Relaxed crystal structures

RbUO3 (Pm-3m), relaxed in PBE:
{"group": "Pm-3m", "cell": {"a": 4.36}, "sites": [["Rb", "1a", 0, 0, 0], ["U", "1b", 0.5, 0.5, 0.5], ["O", "3c", 0, 0.5, 0.5]]}

YUO4 (R-3m), relaxed in PBE:
{"group": "R-3m", "cell": {"a": 3.846, "c": 18.121}, "sites": [["U", "3a", 0, 0, 0], ["Y", "3b", 0, 0, 0.5], ["O", "6c", 0, 0, 0.1188], ["O", "6c", 0, 0, 0.3698]]}

K2UO4 (I4/mmm), relaxed in PBE:
{"group": "I4/mmm", "cell": {"a": 4.367, "c": 13.41}, "sites": [["U", "2a", 0, 0, 0], ["K", "4e", 0, 0, 0.3482], ["O", "4c", 0, 0.5, 0], ["O", "4e", 0, 0, 0.145]]}

Li3UO4 (I4/mmm), relaxed in PBE:
{"group": "I4/mmm", "cell": {"a": 4.493, "c": 8.485}, "sites": [["U", "2a", 0, 0, 0], ["Li", "2b", 0, 0, 0.5], ["Li", "4d", 0, 0.5, 0.25], ["O", "4c", 0, 0.5, 0], ["O", "4e", 0, 0, 0.2371]]}

MnUO4 (Imma), relaxed in PBE:
{"group": "Imma", "cell": {"a": 6.701, "b": 7.021, "c": 6.641}, "sites": [["U", "4e", 0, 0.25, 0.0136], ["Mn", "4b", 0, 0, 0.5], ["O", "8h", 0, -0.0101, 0.1968], ["O", "8i", 0.297, 0.25, 0.0133]]}
